Relaxed surfaces of Al5Ta3Ru8 (P4/mmm)

Miller indices refer to the conventional cell with roughly a = 4.3 Å, c = 12.2 Å. A slab's termination, or an adsorbate's site, needn't be the most stable one. Unless it was free, the lattice is the bulk crystal's, which may come from another functional.

A (100) slab (15 Al, 24 Ru and 9 Ta atoms), relaxed in r2SCAN with the first 16 atoms held:
48
Lattice="4.3182 0 0 0 12.1996 0 0 0 25.6956" pbc="T T F"
Al 2.159 0 11.768
Ru 0 1.478 11.768
Al 2.159 2.982 11.768
Ru 0 4.561 11.768
Ta 2.159 6.1 11.768
Ru 0 7.639 11.768
Al 2.159 9.218 11.768
Ru 0 10.722 11.768
Al 0 0 13.927
Ru 2.159 1.478 13.927
Ta 0 2.995 13.927
Ru 2.159 4.561 13.927
Al 0 6.1 13.927
Ru 2.159 7.639 13.927
Ta 0 9.205 13.927
Ru 2.159 10.722 13.927
Al 2.159 2.995 7.444
Al 2.159 9.204 7.444
Ru 0 1.506 7.496
Ru 0 4.534 7.517
Ta 2.159 6.1 7.521
Ru 0 7.666 7.517
Ru 0 10.693 7.496
Al 2.159 0 7.557
Al 0 0 9.587
Ru 2.159 1.495 9.641
Ta 0 2.976 9.585
Ru 2.159 4.583 9.6
Al 0 6.1 9.601
Ru 2.159 7.617 9.6
Ta 0 9.224 9.585
Ru 2.159 10.705 9.641
Al 2.159 0 16.019
Ru 0 1.494 16.103
Al 2.159 2.979 16.077
Ru 0 4.554 16.105
Ta 2.159 6.1 16.122
Ru 0 7.646 16.105
Al 2.159 9.22 16.077
Ru 0 10.706 16.103
Ru 2.159 1.437 18.155
Ta 0 2.984 18.18
Ru 2.159 4.586 18.185
Ru 2.159 7.614 18.185
Ta 0 9.216 18.18
Ru 2.159 10.763 18.155
Al 0 0 18.349
Al 0 6.1 18.343

A (001) slab (5 Al, 8 Ru and 3 Ta atoms), relaxed in r2SCAN with the first 8 atoms held:
16
Lattice="4.3182 0 0 0 4.3182 0 0 0 25.6215" pbc="T T F"
Ta 0 0 10.445
Al 2.159 2.159 10.432
Ru 2.159 0 12.011
Ru 0 2.159 12.011
Al 0 0 13.55
Ta 2.159 2.159 13.55
Ru 2.159 0 15.089
Ru 0 2.159 15.089
Al 0 0 7.552
Al 2.159 2.159 7.604
Ru 2.159 0 8.835
Ru 0 2.159 8.835
Ta 0 0 16.698
Al 2.159 2.159 16.654
Ru 2.159 0 18.019
Ru 0 2.159 18.019

A (114) slab (25 Al, 40 Ru and 15 Ta atoms), relaxed in r2SCAN:
80
Lattice="6.1069 0 0 0 17.2629 0 0 0 23.6278" pbc="T T F"
Al 0 4.327 7.371
Al 0 17.197 7.362
Ru 1.48 2.139 7.544
Ru 4.627 2.139 7.544
Ta 3.053 4.349 7.535
Al 0 8.686 7.49
Ta 3.053 17.23 7.528
Ru 1.486 6.488 7.551
Ru 4.621 6.488 7.551
Ta 3.053 8.708 7.607
Ru 1.498 10.799 7.608
Ru 4.609 10.799 7.608
Al 0 12.938 7.558
Al 3.053 12.906 7.622
Ru 1.534 15.09 7.557
Ru 4.573 15.09 7.557
Ta 0 2.153 9.613
Al 3.053 2.153 9.618
Ru 1.535 4.325 9.616
Ru 4.572 4.325 9.616
Ta 0 6.523 9.646
Al 3.053 15.019 9.644
Ta 0 15.05 9.617
Ru 1.538 17.234 9.631
Ru 4.569 17.234 9.631
Al 3.053 6.536 9.665
Ru 1.534 8.675 9.684
Ru 4.573 8.675 9.684
Al 0 10.784 9.697
Al 3.053 10.803 9.672
Ru 1.524 12.9 9.706
Ru 4.582 12.9 9.706
Ru 1.526 2.154 11.793
Ru 4.581 2.154 11.793
Al 0 4.354 11.825
Ta 3.053 4.351 11.799
Ru 1.525 6.496 11.809
Ru 4.582 6.496 11.809
Al 0 8.621 11.814
Al 3.053 8.621 11.814
Ru 1.525 10.747 11.819
Ru 4.582 10.747 11.819
Al 0 12.889 11.803
Ta 3.053 12.891 11.829
Ru 1.526 15.089 11.834
Ru 4.581 15.089 11.834
Al 0 17.253 11.814
Ta 3.053 17.253 11.814
Ru 1.524 4.343 13.921
Ru 4.582 4.343 13.921
Al 0 6.459 13.931
Ru 1.534 8.568 13.944
Ru 4.573 8.568 13.944
Ru 1.538 0.008 13.997
Ru 4.569 0.008 13.997
Ta 0 2.192 14.011
Al 3.053 2.224 13.984
Al 3.053 6.44 13.956
Ta 0 10.72 13.981
Al 3.053 10.707 13.963
Ru 1.535 12.917 14.012
Ru 4.572 12.917 14.012
Ta 0 15.09 14.015
Al 3.053 15.09 14.01
Al 3.053 4.337 16.006
Ru 1.498 6.444 16.02
Ru 4.609 6.444 16.02
Ta 3.053 8.534 16.021
Ta 3.053 0.013 16.1
Ru 1.534 2.153 16.071
Ru 4.573 2.153 16.071
Al 0 4.305 16.069
Al 0 8.557 16.138
Ru 1.486 10.755 16.077
Ru 4.621 10.755 16.077
Ta 3.053 12.893 16.093
Ru 1.48 15.104 16.084
Ru 4.627 15.104 16.084
Al 0 0.046 16.265
Al 0 12.916 16.257

A (113) slab (25 Al, 40 Ru and 15 Ta atoms), relaxed in r2SCAN with the first 30 atoms held:
80
Lattice="6.1069 0 0 3.0534 15.2559 0 0 0 26.812" pbc="T T F"
Ru 4.58 7.657 11.446
Ru 7.634 7.657 11.446
Ta 3.053 5.527 11.756
Al 6.107 5.538 11.764
Ru 1.527 3.358 12.037
Ru 4.58 3.358 12.037
Ta 3.053 1.211 12.333
Al 6.107 1.211 12.333
Ru 4.58 14.319 12.63
Ru 7.634 14.319 12.63
Al 3.053 12.14 12.903
Ta 6.107 12.15 12.911
Ru 4.58 10.021 13.221
Ru 7.634 10.021 13.221
Al 3.053 7.922 13.554
Al 6.107 7.922 13.554
Ru 1.527 5.823 13.888
Ru 4.58 5.823 13.888
Al 3.053 3.704 14.206
Ta 6.107 3.694 14.198
Ru 1.527 1.525 14.479
Ru 4.58 1.525 14.479
Ta 3.053 14.633 14.775
Al 6.107 14.633 14.775
Ru 4.58 12.486 15.072
Ru 7.634 12.486 15.072
Al 6.107 10.307 15.345
Ta 3.053 10.317 15.353
Ru 4.58 8.187 15.663
Ru 7.634 8.187 15.663
Al 6.107 4.761 7.493
Ta 3.053 4.693 7.564
Ru 1.496 2.739 7.833
Ru 4.611 2.739 7.833
Al 6.107 0.512 7.944
Ta 3.053 0.559 8.099
Ru 4.596 13.709 8.401
Ru 7.618 13.709 8.401
Al 3.053 11.602 8.68
Al 6.107 11.577 8.753
Ru 4.566 9.51 9.057
Ru 7.648 9.51 9.057
Al 3.053 7.435 9.307
Ta 6.107 7.471 9.341
Ru 1.535 5.247 9.528
Ru 4.571 5.247 9.528
Al 3.053 3.043 9.922
Ta 6.107 3.041 9.91
Ru 1.534 0.881 10.175
Ru 4.572 0.881 10.175
Al 6.107 13.946 10.482
Ta 3.053 13.966 10.456
Ru 4.576 11.851 10.825
Ru 7.638 11.851 10.825
Al 3.053 9.759 11.139
Al 6.107 9.765 11.117
Al 3.053 6.096 15.978
Al 6.107 6.086 16.013
Ru 1.531 4.001 16.282
Ru 4.575 4.001 16.282
Al 6.107 1.895 16.631
Ta 3.053 1.871 16.66
Ru 4.577 14.96 16.906
Ru 7.637 14.96 16.906
Ta 6.107 12.741 17.247
Al 3.053 12.786 17.218
Ru 4.518 10.627 17.508
Ru 7.696 10.627 17.508
Ta 6.107 8.482 17.719
Al 3.053 8.47 17.809
Ru 1.552 6.38 18.042
Ru 4.555 6.38 18.042
Al 6.107 4.295 18.343
Al 3.053 4.252 18.417
Ru 1.507 2.136 18.702
Ru 4.6 2.136 18.702
Ta 3.053 15.237 18.99
Al 3.053 0.075 19.1
Ru 4.598 13.231 19.194
Ru 7.616 13.231 19.194

A (201) slab (25 Al, 40 Ru and 15 Ta atoms), relaxed in r2SCAN with the first 30 atoms held:
80
Lattice="4.3182 0 0 0 24.7784 0 0 0 25.5304" pbc="T T F"
Al 0 11.26 10.907
Al 2.159 23.65 10.907
Ru 0 0.327 11.165
Ru 2.159 12.716 11.165
Al 2.159 1.807 11.427
Ta 0 14.209 11.429
Ru 0 3.362 11.702
Ru 2.159 15.751 11.702
Ta 2.159 4.878 11.97
Al 0 17.267 11.97
Ru 0 6.393 12.239
Ru 2.159 18.782 12.239
Al 2.159 7.948 12.514
Ta 0 20.324 12.512
Ru 0 9.429 12.776
Ru 2.159 21.818 12.776
Al 2.159 10.884 13.033
Al 0 23.273 13.033
Ru 0 12.34 13.291
Ru 2.159 24.729 13.291
Ta 0 1.444 13.555
Al 2.159 13.82 13.553
Ru 2.159 2.986 13.828
Ru 0 15.375 13.828
Al 0 4.501 14.096
Ta 2.159 16.891 14.096
Ru 2.159 6.017 14.365
Ru 0 18.406 14.365
Ta 0 7.559 14.638
Al 2.159 19.961 14.64
Ru 0 4.18 7.55
Al 0 18.078 7.845
Ta 2.159 5.619 7.859
Ru 0 7.161 8.069
Ru 2.159 19.546 8.095
Al 2.159 8.719 8.268
Ta 0 21.098 8.358
Ru 0 10.153 8.569
Ru 2.159 22.612 8.613
Al 0 24.051 8.695
Al 2.159 11.644 8.868
Ru 2.159 0.688 9.07
Ru 0 13.139 9.101
Ta 0 2.194 9.312
Al 2.159 14.607 9.293
Ru 2.159 3.725 9.574
Ru 0 16.129 9.582
Ta 2.159 17.594 9.76
Al 0 5.263 9.863
Ru 2.159 6.756 10.116
Ru 0 19.196 10.143
Ta 0 8.355 10.37
Al 2.159 20.715 10.411
Ru 0 22.193 10.643
Ru 2.159 9.782 10.672
Ru 2.159 9.032 14.858
Ru 0 21.413 14.902
Al 0 10.516 15.148
Al 2.159 22.881 15.088
Ru 2.159 11.967 15.342
Ru 0 24.342 15.411
Al 2.159 1.034 15.642
Ta 0 13.489 15.749
Ru 2.159 15.042 15.949
Ru 0 2.599 15.953
Ta 2.159 4.103 16.236
Al 0 16.486 16.317
Ru 0 5.645 16.447
Ru 2.159 17.986 16.409
Al 2.159 7.18 16.739
Ta 0 19.552 16.687
Ru 0 8.653 16.948
Ru 2.159 21.1 16.949
Al 2.159 10.139 17.152
Al 0 22.455 17.358
Ru 2.159 23.919 17.425
Ru 0 11.584 17.457
Al 2.159 13.028 17.624
Ta 0 0.662 17.653
Ru 2.159 2.142 17.956

A (113) slab (50 Al, 80 Ru and 30 Ta atoms), relaxed in r2SCAN:
160
Lattice="6.1069 0 0 0 30.5118 0 0 0 27.1087" pbc="T T F"
Al 0 4.727 7.465
Ta 3.053 4.666 7.541
Ru 1.498 2.702 7.815
Ru 4.609 2.702 7.815
Al 0 0.478 7.948
Ru 1.545 17.852 7.893
Ru 4.562 17.852 7.893
Al 3.053 15.752 8.003
Ta 3.053 0.514 8.105
Ta 0 15.853 8.118
Ru 1.506 13.705 8.43
Ru 4.601 13.705 8.43
Ru 1.536 28.927 8.423
Ru 4.571 28.927 8.423
Al 3.053 11.635 8.715
Al 0 26.808 8.729
Al 0 11.584 8.801
Al 3.053 26.797 8.794
Ru 1.553 9.524 9.061
Ru 4.554 9.524 9.061
Ru 1.509 24.73 9.079
Ru 4.598 24.73 9.079
Al 3.053 7.428 9.261
Ta 0 7.483 9.294
Al 0 22.645 9.266
Ta 3.053 22.636 9.362
Ru 1.533 5.239 9.488
Ru 4.574 5.239 9.488
Ru 1.47 20.477 9.549
Ru 4.637 20.477 9.549
Ta 3.053 18.35 9.831
Ta 0 3.019 9.883
Al 3.053 3.025 9.896
Al 0 18.314 9.859
Ru 1.534 0.857 10.174
Ru 4.573 0.857 10.174
Ru 1.525 16.136 10.2
Ru 4.582 16.136 10.2
Al 0 13.948 10.506
Ta 3.053 13.976 10.478
Ta 0 29.195 10.477
Al 3.053 29.174 10.505
Ru 1.534 11.851 10.871
Ru 4.573 11.851 10.871
Ru 1.523 27.086 10.865
Ru 4.584 27.086 10.865
Al 0 9.769 11.128
Al 3.053 25.011 11.137
Al 3.053 9.761 11.165
Al 0 25 11.163
Ru 1.519 7.654 11.388
Ru 4.588 7.654 11.388
Ru 1.533 22.918 11.424
Ru 4.574 22.918 11.424
Al 0 5.54 11.729
Ta 3.053 5.546 11.719
Ta 0 20.799 11.676
Al 3.053 20.788 11.686
Ru 1.53 3.357 11.988
Ru 4.577 3.357 11.988
Ru 1.527 18.618 11.999
Ru 4.58 18.618 11.999
Al 0 1.194 12.341
Ta 3.053 1.188 12.329
Ta 0 16.474 12.316
Al 3.053 16.473 12.337
Ru 1.524 29.559 12.649
Ru 4.583 29.559 12.649
Ru 1.527 14.319 12.658
Ru 4.58 14.319 12.658
Ta 0 12.148 12.96
Al 3.053 12.142 12.96
Al 0 27.377 12.963
Ta 3.053 27.384 12.973
Ru 1.526 10.014 13.269
Ru 4.58 10.014 13.269
Ru 1.525 25.269 13.271
Ru 4.582 25.269 13.271
Al 0 7.922 13.554
Al 3.053 7.922 13.554
Al 0 23.178 13.554
Al 3.053 23.178 13.554
Ru 1.526 5.83 13.84
Ru 4.58 5.83 13.84
Ru 1.525 21.087 13.838
Ru 4.582 21.087 13.838
Ta 0 3.696 14.148
Al 3.053 3.702 14.149
Al 0 18.979 14.146
Ta 3.053 18.973 14.136
Ru 1.527 1.525 14.451
Ru 4.58 1.525 14.451
Ru 1.524 16.797 14.46
Ru 4.583 16.797 14.46
Al 0 14.65 14.767
Ta 3.053 14.656 14.78
Ta 0 29.882 14.793
Al 3.053 29.883 14.771
Ru 1.53 12.488 15.121
Ru 4.577 12.488 15.121
Ru 1.527 27.738 15.11
Ru 4.58 27.738 15.11
Al 0 10.304 15.38
Ta 3.053 10.298 15.39
Ta 0 25.557 15.433
Al 3.053 25.568 15.423
Ru 1.519 8.19 15.721
Ru 4.588 8.19 15.721
Ru 1.533 23.439 15.685
Ru 4.574 23.439 15.685
Al 3.053 6.084 15.944
Al 0 21.356 15.946
Al 0 6.076 15.98
Al 3.053 21.345 15.972
Ru 1.534 3.994 16.238
Ru 4.573 3.994 16.238
Ru 1.523 19.27 16.243
Ru 4.584 19.27 16.243
Al 0 1.897 16.603
Ta 3.053 1.869 16.63
Ta 0 17.161 16.631
Al 3.053 17.182 16.603
Ru 1.534 14.988 16.935
Ru 4.573 14.988 16.935
Ru 1.525 30.22 16.909
Ru 4.582 30.22 16.909
Ta 0 12.825 17.226
Al 3.053 12.82 17.213
Al 0 28.042 17.25
Ta 3.053 28.006 17.278
Ru 1.533 10.605 17.621
Ru 4.574 10.605 17.621
Ru 1.47 25.879 17.56
Ru 4.637 25.879 17.56
Ta 3.053 23.72 17.746
Ta 0 8.362 17.815
Al 3.053 8.416 17.847
Al 0 23.711 17.843
Ru 1.553 6.32 18.048
Ru 4.554 6.32 18.048
Ru 1.509 21.626 18.03
Ru 4.598 21.626 18.03
Al 0 4.261 18.308
Al 3.053 19.559 18.315
Al 3.053 4.21 18.394
Al 0 19.548 18.38
Ru 1.506 2.139 18.679
Ru 4.601 2.139 18.679
Ru 1.536 17.429 18.685
Ru 4.571 17.429 18.685
Ta 3.053 15.33 19.004
Ta 0 30.503 18.991
Al 3.053 0.092 19.105
Al 0 15.366 19.161
Ru 1.545 28.504 19.215
Ru 4.562 28.504 19.215
Ru 1.498 13.142 19.294
Ru 4.609 13.142 19.294
Al 0 11.118 19.644
Ta 3.053 11.179 19.568
